Relaxed crystal structures

Pd3Pb (Pm-3m), relaxed in r2SCAN:
{"group": "Pm-3m", "cell": {"a": 4.071}, "sites": [["Pb", "1a", 0, 0, 0], ["Pd", "3c", 0, 0.5, 0.5]]}

CaPd3 (Pm-3m), relaxed in r2SCAN:
{"group": "Pm-3m", "cell": {"a": 4.087}, "sites": [["Ca", "1a", 0, 0, 0], ["Pd", "3c", 0, 0.5, 0.5]]}

MgPd3 (Pm-3m), relaxed in r2SCAN:
{"group": "Pm-3m", "cell": {"a": 3.931}, "sites": [["Mg", "1a", 0, 0, 0], ["Pd", "3c", 0, 0.5, 0.5]]}

Pt3Sn (Pm-3m), relaxed in LDA:
{"group": "Pm-3m", "cell": {"a": 3.98}, "sites": [["Sn", "1a", 0, 0, 0], ["Pt", "3c", 0, 0.5, 0.5]]}

Ni3Si (Pm-3m), relaxed in r2SCAN:
{"group": "Pm-3m", "cell": {"a": 3.464}, "sites": [["Si", "1a", 0, 0, 0], ["Ni", "3c", 0, 0.5, 0.5]]}

TaRh3 (Pm-3m), relaxed in LDA:
{"group": "Pm-3m", "cell": {"a": 3.82}, "sites": [["Ta", "1a", 0, 0, 0], ["Rh", "3c", 0, 0.5, 0.5]]}

ZrAl3 (Pm-3m), relaxed in LDA:
{"group": "Pm-3m", "cell": {"a": 4.039}, "sites": [["Zr", "1a", 0, 0, 0], ["Al", "3c", 0, 0.5, 0.5]]}
